Relaxed structures from a DFT study of the gas-phase reaction Si(CH3)3(OCH3) + cyclo[OSiH2OSiH2] → Si(CH3)3(OSiH2OSiH2OCH3); second reactant: a molecular model of a siloxane ring of two Si, surface modeled: silica

They can include metastable forms and fragments. Learned potentials proposed many of the starting structures.

A free molecule (4 C, 16 H, 3 O and 3 Si atoms, singlet), relaxed in ωB97X-D3(BJ):
26
pbc="F F F"
C 2.632 -1.084 -0.627
H 2.989 -1.849 0.079
H 3.397 -0.95 -1.412
H 1.698 -1.44 -1.093
O 2.406 0.122 0.089
Si 2.323 1.569 -0.674
H 3.54 1.77 -1.501
H 2.203 2.583 0.394
O 1.043 1.661 -1.683
Si -0.392 0.961 -2.034
H -1.439 2.01 -1.948
H -0.314 0.401 -3.402
O -0.72 -0.254 -1.008
Si -1.275 -0.375 0.556
C -0.431 -1.832 1.348
H -0.572 -2.747 0.751
H 0.648 -1.644 1.452
H -0.843 -2.017 2.353
C -0.872 1.201 1.47
H -1.322 1.186 2.476
H 0.215 1.322 1.592
H -1.263 2.087 0.944
C -3.12 -0.63 0.481
H -3.546 -0.732 1.492
H -3.616 0.223 -0.01
H -3.37 -1.54 -0.087

The reactants' complex (4 C, 16 H, 3 O and 3 Si atoms, singlet), relaxed in ωB97X-D3(BJ):
26
pbc="F F F"
C 1.774 -0.776 1.11
H 2.05 -1.37 0.224
H 2.51 0.032 1.248
H 1.793 -1.422 1.999
O 0.458 -0.245 0.96
Si 0.309 1.214 0.105
C 1.232 1.075 -1.506
H 0.847 0.225 -2.087
H 2.314 0.937 -1.355
H 1.095 1.995 -2.097
C 1.051 2.557 1.17
H 0.945 3.532 0.668
H 2.124 2.402 1.363
H 0.534 2.62 2.141
C -1.498 1.543 -0.163
H -1.605 2.52 -0.662
H -2.052 1.586 0.786
H -1.959 0.78 -0.806
O -0.709 -1.648 -0.969
Si -1.799 -2.832 -1.426
H -1.154 -3.984 -2.103
H -2.896 -2.307 -2.277
O -2.207 -3.09 0.148
Si -1.099 -1.877 0.665
H -0.129 -2.595 1.514
H -1.93 -0.873 1.349
